Relaxed structures: Pm-3n Nb3Sn(100) on Pm-3m CsPbF3(100)

4 cells of Nb3Sn(100) on 5 of CsPbF3(100), with [001] along [012]; the film is strained by +1.5% and +1.5% in the plane and −1.0% along its normal. The learned potential PET-MAD placed the film on the substrate, for up to three pairs of terminations. DFT then relaxed up to 6 Å on each side of the interface, with the rest of the substrate held and the rest of the film rigid, and the same atoms of each slab alone.

The interface (20 Cs, 60 F, 60 Nb, 20 Pb and 20 Sn atoms), relaxed in r2SCAN+rVV10:
180
Lattice="4.8015 9.603 0 -9.603 4.8015 0 0 0 44.8" pbc="T T F"
F -2.426 2.401 7.165
F -7.227 7.202 7.165
F -2.426 7.202 7.165
F 2.376 7.202 7.165
F -2.426 12.004 7.165
Cs -9.581 4.804 7.329
Cs -4.78 4.804 7.329
Cs 0.022 4.804 7.329
Cs -4.78 9.606 7.329
Cs 0.022 9.606 7.329
F 0.057 2.371 9.351
F -7.257 4.824 9.356
F -2.455 4.824 9.356
F 2.346 4.824 9.356
F -4.745 7.172 9.351
F 0.057 7.172 9.351
F -2.455 9.626 9.356
F 2.346 9.626 9.356
F -4.745 11.974 9.351
F 0.057 11.974 9.351
Pb -2.368 2.416 9.464
Pb -7.169 7.218 9.464
Pb -2.368 7.218 9.464
Pb 2.434 7.218 9.464
Pb -2.368 12.019 9.464
Cs 0 0 12.005
F -2.401 2.401 12.005
Cs -4.801 4.801 12.005
Cs 0 4.801 12.005
F -7.202 7.202 12.005
F -2.401 7.202 12.005
F 2.401 7.202 12.005
Cs -4.801 9.603 12.005
Cs 0 9.603 12.005
F -2.401 12.004 12.005
F -4.801 2.401 14.406
Pb -2.401 2.401 14.406
F 0 2.401 14.406
F -7.202 4.801 14.406
F -2.401 4.801 14.406
F 2.401 4.801 14.406
Pb -7.202 7.202 14.406
F -4.801 7.202 14.406
Pb -2.401 7.202 14.406
F 0 7.202 14.406
Pb 2.401 7.202 14.406
F -2.401 9.603 14.406
F 2.401 9.603 14.406
F -4.801 12.004 14.406
Pb -2.401 12.004 14.406
Cs 0 0 16.806
F -2.401 2.401 16.806
Cs -4.801 4.801 16.806
Cs 0 4.801 16.806
F -7.202 7.202 16.806
F -2.401 7.202 16.806
F 2.401 7.202 16.806
Cs -4.801 9.603 16.806
Cs 0 9.603 16.806
F -2.401 12.004 16.806
F -4.801 2.401 19.207
Pb -2.401 2.401 19.207
F 0 2.401 19.207
F -7.202 4.801 19.207
F -2.401 4.801 19.207
F 2.401 4.801 19.207
Pb -7.202 7.202 19.207
F -4.801 7.202 19.207
Pb -2.401 7.202 19.207
F 0 7.202 19.207
Pb 2.401 7.202 19.207
F -2.401 9.603 19.207
F 2.401 9.603 19.207
F -4.801 12.004 19.207
Pb -2.401 12.004 19.207
Cs -0.028 4.926 21.323
Cs 0.049 9.425 21.32
Cs 4.542 9.343 21.426
F -2.215 7.429 21.536
Cs -4.799 9.602 21.466
F 2.29 7.174 21.561
F -2.599 2.792 21.662
F -2.471 11.506 21.664
Cs -4.293 5.407 21.837
F -6.885 7.441 21.803
F -7.258 4.86 22.744
F 0.078 2.311 22.807
Pb -1.631 12.398 23.568
Pb -7.566 6.83 23.832
F 2.386 9.426 23.94
F -4.383 12.613 23.884
Pb -1.982 2.534 24.034
F -2.258 4.979 23.972
F -6.71 9.148 23.996
F 0.164 10.702 23.982
F 0.277 5.438 24.12
F -4.58 7.669 24.084
Pb 2.473 6.9 24.343
Pb -2.205 9.169 24.548
F -4.865 4.298 25.326
Nb -5.304 8.893 25.526
Nb -3.902 11.557 25.547
Nb -1.066 5.286 25.614
Nb 1.129 9.83 25.591
Sn 3.797 9.251 26.945
Nb -1.055 2.757 27.024
Sn 1.435 4.398 27.008
Sn -3.393 6.69 27.046
Sn -1.095 11.427 27.013
Nb -3.51 3.743 27.081
Nb -5.883 4.934 27.094
Nb -8.175 6.181 27.141
Nb -0.87 8.387 27.066
Nb 1.404 7.411 27.238
Nb -5.826 11.014 27.278
Nb -3.349 9.609 27.383
Nb -5.849 7.878 28.152
Nb 1.368 10.377 28.241
Nb -3.383 12.854 28.161
Nb -1.009 5.518 28.319
Nb -0.392 0.763 29.637
Nb 0.761 3.137 29.615
Nb -5.256 3.173 29.614
Nb 3.186 7.994 29.623
Sn -2.238 3.136 29.664
Nb -4.048 5.507 29.675
Nb 1.988 5.541 29.69
Sn -7.02 5.569 29.702
Nb -2.855 7.927 29.657
Sn 0.156 7.944 29.738
Nb -1.605 10.336 29.659
Sn -4.633 10.373 29.775
Nb -1.048 5.523 30.977
Nb -5.832 7.952 30.963
Nb 1.369 10.351 30.955
Nb -3.419 12.787 30.956
Nb -1.016 2.546 32.283
Nb -3.443 3.76 32.283
Sn 1.371 4.354 32.284
Nb -5.818 4.947 32.283
Nb -8.244 6.161 32.283
Sn -3.431 6.755 32.284
Nb 1.384 7.347 32.283
Nb -1.042 8.562 32.283
Sn 3.772 9.156 32.284
Nb -3.417 9.748 32.283
Nb -5.843 10.962 32.283
Sn -1.03 11.557 32.284
Nb -1.033 5.554 33.608
Nb -5.834 7.955 33.608
Nb 1.368 10.355 33.608
Nb -3.434 12.756 33.608
Sn -2.231 3.151 34.795
Sn -7.033 5.552 34.795
Sn 0.17 7.953 34.795
Sn -4.632 10.353 34.795
Nb 0.762 3.139 34.946
Nb -4.039 5.539 34.946
Nb 3.163 7.94 34.946
Nb -1.639 10.341 34.946
Nb -0.424 0.767 34.954
Nb -5.226 3.168 34.954
Nb 1.976 5.569 34.954
Nb -2.825 7.97 34.954
Nb -1.037 5.551 36.314
Nb -5.839 7.951 36.314
Nb 1.363 10.352 36.314
Nb -3.438 12.753 36.314
Nb -1.099 2.57 37.309
Nb -3.377 3.716 37.307
Nb -5.901 4.971 37.309
Nb -8.179 6.117 37.307
Nb 1.301 7.371 37.309
Nb -0.977 8.517 37.307
Nb -3.5 9.772 37.309
Nb -5.778 10.918 37.307
Sn 1.364 4.348 37.629
Sn -3.438 6.748 37.629
Sn 3.764 9.149 37.629
Sn -1.037 11.55 37.629

The strained slab of Pm-3n Nb3Sn(100) alone (60 Nb and 20 Sn atoms), relaxed in r2SCAN+rVV10:
80
Lattice="4.8015 9.603 0 -9.603 4.8015 0 0 0 25.6" pbc="T T F"
Nb -2.968 1.651 6.842
Nb -1.521 4.547 6.843
Nb -5.378 8.835 6.843
Nb -3.913 11.766 6.843
Sn 1.356 4.299 7.846
Sn -3.444 6.699 7.846
Sn 3.756 9.101 7.846
Sn -1.043 11.501 7.845
Nb -5.937 4.945 8.217
Nb -8.155 6.054 8.217
Nb 1.262 7.346 8.219
Nb -0.951 8.453 8.219
Nb -0.991 2.471 8.371
Nb -3.499 3.725 8.371
Nb -3.391 9.674 8.363
Nb -5.9 10.928 8.363
Nb -1.027 5.535 9.263
Nb -5.862 7.867 9.263
Nb 1.338 10.265 9.263
Nb -3.428 12.734 9.263
Nb -0.439 0.688 10.669
Nb -5.256 3.096 10.669
Nb 0.767 3.1 10.668
Nb -4.05 5.509 10.668
Nb 1.947 5.497 10.669
Nb -2.84 7.891 10.669
Nb 3.152 7.909 10.668
Nb -1.635 10.302 10.668
Sn -2.245 3.099 10.835
Sn -7.046 5.499 10.79
Sn 0.156 7.9 10.793
Sn -4.645 10.301 10.83
Nb -1.046 5.497 12.02
Nb -5.845 7.902 12.019
Nb 1.357 10.303 12.02
Nb -3.447 12.699 12.019
Nb -1.031 2.492 13.336
Nb -3.457 3.706 13.336
Sn 1.356 4.3 13.337
Nb -5.832 4.893 13.336
Nb -8.259 6.107 13.336
Sn -3.445 6.701 13.337
Nb 1.37 7.293 13.336
Nb -1.056 8.508 13.336
Sn 3.757 9.102 13.337
Nb -3.432 9.694 13.336
Nb -5.858 10.908 13.336
Sn -1.044 11.503 13.337
Nb -1.047 5.5 14.661
Nb -5.849 7.9 14.661
Nb 1.353 10.301 14.661
Nb -3.448 12.702 14.661
Sn -2.246 3.097 15.847
Sn -7.047 5.498 15.847
Sn 0.155 7.899 15.847
Sn -4.646 10.299 15.847
Nb -0.439 0.713 16.007
Nb -5.24 3.114 16.007
Nb 0.748 3.084 15.999
Nb -4.054 5.485 15.999
Nb 1.962 5.515 16.007
Nb -2.84 7.916 16.007
Nb 3.148 7.886 15.999
Nb -1.653 10.287 15.999
Nb -1.052 5.497 17.366
Nb -5.853 7.897 17.366
Nb 1.349 10.298 17.366
Nb -3.452 12.699 17.366
Nb -1.114 2.516 18.362
Nb -3.392 3.662 18.359
Nb -5.915 4.916 18.362
Nb -8.193 6.062 18.359
Nb 1.287 7.317 18.362
Nb -0.991 8.463 18.359
Nb -3.514 9.718 18.362
Nb -5.793 10.864 18.359
Sn 1.349 4.294 18.682
Sn -3.452 6.694 18.682
Sn 3.75 9.095 18.682
Sn -1.051 11.496 18.682

The interface (20 Cs, 60 F, 60 Nb, 20 Pb and 20 Sn atoms), relaxed in r2SCAN+rVV10:
180
Lattice="4.8015 9.603 0 -9.603 4.8015 0 0 0 44.8" pbc="T T F"
F -2.426 2.401 6.909
F -7.227 7.202 6.909
F -2.426 7.202 6.909
F 2.376 7.202 6.909
F -2.426 12.004 6.909
Cs -9.581 4.804 7.073
Cs -4.78 4.804 7.073
Cs 0.022 4.804 7.073
Cs -4.78 9.606 7.073
Cs 0.022 9.606 7.073
F 0.057 2.371 9.095
F -7.257 4.824 9.1
F -2.455 4.824 9.1
F 2.346 4.824 9.1
F -4.745 7.172 9.095
F 0.057 7.172 9.095
F -2.455 9.626 9.1
F 2.346 9.626 9.1
F -4.745 11.974 9.095
F 0.057 11.974 9.095
Pb -2.368 2.416 9.208
Pb -7.169 7.218 9.208
Pb -2.368 7.218 9.208
Pb 2.434 7.218 9.208
Pb -2.368 12.019 9.208
Cs 0 0 11.749
F -2.401 2.401 11.749
Cs -4.801 4.801 11.749
Cs 0 4.801 11.749
F -7.202 7.202 11.749
F -2.401 7.202 11.749
F 2.401 7.202 11.749
Cs -4.801 9.603 11.749
Cs 0 9.603 11.749
F -2.401 12.004 11.749
F -4.801 2.401 14.15
Pb -2.401 2.401 14.15
F 0 2.401 14.15
F -7.202 4.801 14.15
F -2.401 4.801 14.15
F 2.401 4.801 14.15
Pb -7.202 7.202 14.15
F -4.801 7.202 14.15
Pb -2.401 7.202 14.15
F 0 7.202 14.15
Pb 2.401 7.202 14.15
F -2.401 9.603 14.15
F 2.401 9.603 14.15
F -4.801 12.004 14.15
Pb -2.401 12.004 14.15
Cs 0 0 16.55
F -2.401 2.401 16.55
Cs -4.801 4.801 16.55
Cs 0 4.801 16.55
F -7.202 7.202 16.55
F -2.401 7.202 16.55
F 2.401 7.202 16.55
Cs -4.801 9.603 16.55
Cs 0 9.603 16.55
F -2.401 12.004 16.55
F -4.801 2.401 18.951
Pb -2.401 2.401 18.951
F 0 2.401 18.951
F -7.202 4.801 18.951
F -2.401 4.801 18.951
F 2.401 4.801 18.951
Pb -7.202 7.202 18.951
F -4.801 7.202 18.951
Pb -2.401 7.202 18.951
F 0 7.202 18.951
Pb 2.401 7.202 18.951
F -2.401 9.603 18.951
F 2.401 9.603 18.951
F -4.801 12.004 18.951
Pb -2.401 12.004 18.951
Cs 0.12 4.837 21.175
Cs -4.619 4.873 21.21
F 2.164 7.115 21.273
Cs 4.621 9.296 21.322
Cs 0.228 9.459 21.287
F -2.935 12.026 21.314
F -2.474 2.806 21.399
F -6.908 7.396 21.438
Cs -5.184 9.876 21.36
F -2.07 6.959 21.559
F 0.362 2.168 22.756
F -2.778 9.637 22.802
F -7.019 4.786 22.975
F -4.616 7.231 22.972
F 2.431 10.005 23.08
Pb -2.115 11.871 23.459
Pb -7.07 6.927 23.598
Pb -1.815 2.456 23.657
Pb -2.543 7.59 23.673
F -2.927 4.997 24.25
F -6.286 9.658 24.198
F -4.677 12.309 24.196
F -4.315 2.686 24.304
F -0.593 9.88 24.3
Pb 1.312 7.359 24.528
Nb -6.382 9.845 26.185
Nb -5.212 12.201 26.18
Nb -4.108 2.615 26.337
Sn 0.173 4.936 26.251
Nb -2.884 4.972 26.273
Nb -0.472 9.768 26.31
Sn 2.569 9.832 26.32
Sn -4.639 7.41 26.355
Nb -8.849 5.067 26.491
Nb -7.63 7.354 26.514
Nb -1.627 7.372 26.475
Sn -2.25 12.265 26.464
Nb -1.063 2.614 27.468
Nb -5.833 5.04 27.513
Nb 1.369 7.401 27.532
Nb -3.458 9.832 27.471
Sn -3.44 3.823 28.923
Nb 1.363 4.429 28.9
Nb -1.028 5.63 28.863
Nb -3.431 6.82 28.928
Nb -5.862 8.032 28.915
Nb 3.752 9.21 28.9
Nb 1.352 10.424 28.916
Sn -5.845 11.023 28.871
Sn -8.256 6.215 29.022
Sn -1.039 8.637 28.961
Nb -1.025 11.627 28.963
Nb -3.48 12.814 28.957
Nb -1.062 2.618 30.205
Nb -5.842 5.01 30.22
Nb 1.358 7.42 30.196
Nb -3.456 9.822 30.19
Nb -4.057 2.604 31.533
Nb -8.859 5.005 31.533
Nb -2.84 5.03 31.533
Sn 0.152 5.017 31.532
Nb -7.641 7.431 31.533
Sn -4.65 7.418 31.532
Nb -1.657 7.406 31.533
Nb -6.458 9.806 31.533
Nb -0.439 9.832 31.533
Sn 2.552 9.818 31.532
Nb -5.24 12.232 31.533
Sn -2.249 12.219 31.532
Nb -1.051 2.617 32.841
Nb -5.852 5.018 32.841
Nb 1.35 7.419 32.841
Nb -3.451 9.819 32.841
Sn -3.45 3.815 34.075
Sn -8.252 6.215 34.075
Sn -1.05 8.616 34.075
Sn -5.851 11.017 34.075
Nb 1.364 4.405 34.203
Nb -1.066 5.623 34.203
Nb -3.437 6.806 34.203
Nb -5.867 8.023 34.203
Nb 3.765 9.207 34.203
Nb 1.335 10.424 34.203
Nb -1.036 11.608 34.203
Nb -3.467 12.825 34.203
Nb -1.05 2.612 35.502
Nb -5.852 5.013 35.502
Nb 1.351 7.414 35.502
Nb -3.451 9.814 35.502
Nb -4.024 2.677 36.652
Nb -2.885 4.953 36.66
Nb -8.825 5.078 36.652
Nb -7.687 7.354 36.66
Nb -1.623 7.479 36.652
Nb -0.485 9.755 36.66
Nb -6.425 9.88 36.652
Nb -5.286 12.156 36.66
Sn 0.147 5.013 36.97
Sn -4.655 7.414 36.97
Sn 2.547 9.815 36.97
Sn -2.254 12.216 36.97
Nb -1.073 2.624 37.904
Nb -5.875 5.024 37.904
Nb 1.327 7.425 37.904
Nb -3.474 9.826 37.904

The strained slab of Pm-3n Nb3Sn(100) alone (60 Nb and 20 Sn atoms), relaxed in r2SCAN+rVV10:
80
Lattice="4.8015 9.603 0 -9.603 4.8015 0 0 0 25.6" pbc="T T F"
Sn 0.156 5.022 6.934
Sn -4.646 7.423 6.934
Sn 2.557 9.824 6.934
Sn -2.245 12.224 6.934
Nb -4.037 2.632 7.243
Nb -8.838 5.033 7.243
Nb -2.854 5.009 7.237
Nb -7.656 7.41 7.237
Nb -1.636 7.433 7.243
Nb -6.438 9.834 7.243
Nb -0.454 9.811 7.237
Nb -5.255 12.212 7.237
Nb -1.044 2.622 8.262
Nb -5.845 5.022 8.262
Nb 1.357 7.423 8.262
Nb -3.444 9.824 8.262
Nb 1.363 4.419 9.639
Nb -1.053 5.628 9.638
Nb -3.439 6.82 9.639
Nb -5.854 8.028 9.638
Nb 3.764 9.221 9.639
Nb 1.348 10.429 9.638
Nb -1.038 11.621 9.639
Nb -3.453 12.83 9.638
Sn -3.446 3.824 9.751
Sn -8.247 6.225 9.751
Sn -1.045 8.625 9.751
Sn -5.846 11.026 9.751
Nb -1.046 2.622 10.973
Nb -5.847 5.023 10.973
Nb 1.355 7.424 10.973
Nb -3.446 9.825 10.973
Nb -4.056 2.611 12.287
Nb -8.857 5.011 12.287
Nb -2.838 5.037 12.287
Sn 0.153 5.024 12.286
Nb -7.64 7.438 12.287
Sn -4.649 7.424 12.286
Nb -1.655 7.412 12.287
Nb -6.457 9.813 12.287
Nb -0.438 9.838 12.287
Sn 2.554 9.825 12.286
Nb -5.239 12.239 12.287
Sn -2.248 12.226 12.286
Nb -1.049 2.624 13.595
Nb -5.851 5.024 13.595
Nb 1.351 7.425 13.595
Nb -3.45 9.826 13.595
Sn -3.449 3.821 14.829
Sn -8.25 6.222 14.829
Sn -1.048 8.623 14.829
Sn -5.85 11.024 14.829
Nb 1.366 4.412 14.957
Nb -1.065 5.629 14.957
Nb -3.436 6.813 14.957
Nb -5.866 8.03 14.957
Nb 3.767 9.213 14.957
Nb 1.336 10.431 14.957
Nb -1.035 11.614 14.957
Nb -3.465 12.832 14.957
Nb -1.049 2.619 16.256
Nb -5.85 5.019 16.256
Nb 1.352 7.42 16.256
Nb -3.449 9.821 16.256
Nb -4.022 2.684 17.406
Nb -2.884 4.96 17.414
Nb -8.824 5.085 17.406
Nb -7.685 7.361 17.414
Nb -1.622 7.485 17.406
Nb -0.483 9.761 17.414
Nb -6.423 9.886 17.406
Nb -5.285 12.162 17.414
Sn 0.148 5.02 17.724
Sn -4.653 7.421 17.724
Sn 2.549 9.822 17.724
Sn -2.253 12.222 17.724
Nb -1.072 2.63 18.658
Nb -5.874 5.031 18.658
Nb 1.329 7.432 18.658
Nb -3.473 9.832 18.658

The interface (20 Cs, 60 F, 60 Nb, 20 Pb and 20 Sn atoms), relaxed in r2SCAN+rVV10:
180
Lattice="4.8015 9.603 0 -9.603 4.8015 0 0 0 44.8" pbc="T T F"
Pb -2.411 2.399 6.973
Pb -7.212 7.2 6.973
Pb -2.411 7.2 6.973
Pb 2.391 7.2 6.973
Pb -2.411 12.002 6.973
F -0.001 2.4 7.383
F -7.214 4.804 7.383
F -2.412 4.804 7.383
F 2.389 4.804 7.383
F -4.802 7.201 7.383
F -0.001 7.201 7.383
F -2.412 9.605 7.383
F 2.389 9.605 7.383
F -4.802 12.003 7.383
F -0.001 12.003 7.383
F -2.404 2.399 9.181
F -7.206 7.201 9.181
F -2.404 7.201 9.181
F 2.397 7.201 9.181
F -2.404 12.002 9.181
Cs -4.807 4.801 9.321
Cs -0.005 4.801 9.321
Cs -4.807 9.602 9.321
Cs -0.005 9.602 9.321
Cs 4.796 9.602 9.321
F -4.801 2.401 11.672
Pb -2.401 2.401 11.672
F 0 2.401 11.672
F -7.202 4.801 11.672
F -2.401 4.801 11.672
F 2.401 4.801 11.672
Pb -7.202 7.202 11.672
F -4.801 7.202 11.672
Pb -2.401 7.202 11.672
F 0 7.202 11.672
Pb 2.401 7.202 11.672
F -2.401 9.603 11.672
F 2.401 9.603 11.672
F -4.801 12.004 11.672
Pb -2.401 12.004 11.672
Cs 0 0 14.072
F -2.401 2.401 14.072
Cs -4.801 4.801 14.072
Cs 0 4.801 14.072
F -7.202 7.202 14.072
F -2.401 7.202 14.072
F 2.401 7.202 14.072
Cs -4.801 9.603 14.072
Cs 0 9.603 14.072
F -2.401 12.004 14.072
F -4.801 2.401 16.473
Pb -2.401 2.401 16.473
F 0 2.401 16.473
F -7.202 4.801 16.473
F -2.401 4.801 16.473
F 2.401 4.801 16.473
Pb -7.202 7.202 16.473
F -4.801 7.202 16.473
Pb -2.401 7.202 16.473
F 0 7.202 16.473
Pb 2.401 7.202 16.473
F -2.401 9.603 16.473
F 2.401 9.603 16.473
F -4.801 12.004 16.473
Pb -2.401 12.004 16.473
Cs 0 0 18.874
F -2.401 2.401 18.874
Cs -4.801 4.801 18.874
Cs 0 4.801 18.874
F -7.202 7.202 18.874
F -2.401 7.202 18.874
F 2.401 7.202 18.874
Cs -4.801 9.603 18.874
Cs 0 9.603 18.874
F -2.401 12.004 18.874
F 0.036 2.459 20.74
F -2.394 4.774 20.847
F 2.371 4.894 20.758
F 0.018 7.128 20.821
F -4.684 2.387 20.86
F -7.275 4.946 20.907
F -4.787 7.151 20.932
F -2.313 9.607 20.925
F 2.385 9.623 20.86
F -4.803 11.89 20.908
Pb -2.327 7.144 21.145
Pb -2.386 2.397 21.191
Pb -7.282 7.244 21.164
Pb 2.416 7.176 21.155
Pb -2.36 12.022 21.179
Cs -5.182 5.089 23.308
Cs -4.342 9.303 23.258
Cs -0.105 9.846 23.431
F -2.638 11.589 23.432
Cs 0.208 4.785 23.491
Cs -4.851 13.659 23.595
F -7.999 6.527 23.776
F -1.731 7.372 23.792
F -3.602 2.813 23.901
F 3.108 6.245 23.927
Nb -8.094 6.429 25.895
Nb -1.749 7.431 25.919
Nb -3.762 2.95 25.989
Nb -6.131 10.833 26.009
Sn -1.204 2.045 27.053
Sn -6.136 4.489 27.057
Sn 0.948 6.977 27.077
Sn -3.727 9.325 27.07
Nb 1.12 3.955 27.319
Nb -1.373 5.07 27.307
Nb -3.714 6.275 27.302
Nb -6.142 7.54 27.3
Nb 3.444 8.572 27.343
Nb 1.105 10.042 27.33
Nb -1.276 11.143 27.316
Nb -3.779 12.268 27.324
Nb -3.742 3.212 28.505
Nb -8.47 5.729 28.461
Nb -1.388 8.082 28.477
Nb -6.112 10.602 28.512
Nb -0.684 3.292 29.784
Nb -5.558 5.729 29.786
Nb 0.436 5.71 29.785
Nb -4.289 8.075 29.783
Nb 1.694 8.112 29.786
Nb -3.143 10.525 29.776
Nb 2.862 10.507 29.778
Nb -1.908 12.886 29.772
Sn -2.539 5.669 29.872
Sn -7.309 8.132 29.873
Sn -0.157 10.45 29.885
Sn -4.892 12.965 29.889
Nb -3.734 3.265 31.146
Nb -8.5 5.743 31.137
Nb -1.349 8.062 31.138
Nb -6.115 10.539 31.148
Sn -1.324 2.102 32.44
Nb 1.065 3.908 32.439
Sn -6.125 4.503 32.44
Nb -1.31 5.095 32.438
Nb -3.737 6.309 32.439
Sn 1.077 6.903 32.44
Nb -6.112 7.495 32.438
Nb 3.466 8.71 32.439
Sn -3.725 9.304 32.44
Nb 1.091 9.896 32.438
Nb -1.336 11.111 32.439
Nb -3.711 12.297 32.438
Nb -3.728 3.301 33.763
Nb -8.529 5.702 33.763
Nb -1.327 8.103 33.763
Nb -6.128 10.503 33.763
Sn -2.525 5.7 34.95
Sn -7.327 8.101 34.95
Sn -0.124 10.501 34.95
Sn -4.926 12.902 34.95
Nb -0.718 3.316 35.11
Nb -5.52 5.717 35.11
Nb 0.468 5.687 35.102
Nb -4.333 8.088 35.102
Nb 1.682 8.118 35.11
Nb -3.119 10.519 35.11
Nb 2.869 10.489 35.102
Nb -1.933 12.89 35.102
Nb -3.732 3.298 36.469
Nb -8.533 5.699 36.469
Nb -1.331 8.1 36.469
Nb -6.133 10.5 36.469
Nb 1.13 3.864 37.462
Nb -1.393 5.119 37.465
Nb -3.671 6.265 37.462
Nb -6.195 7.519 37.465
Nb 3.531 8.665 37.462
Nb 1.007 9.92 37.465
Nb -1.271 11.066 37.462
Nb -3.794 12.321 37.465
Sn -1.331 2.095 37.785
Sn -6.132 4.496 37.785
Sn 1.07 6.896 37.785
Sn -3.732 9.297 37.785
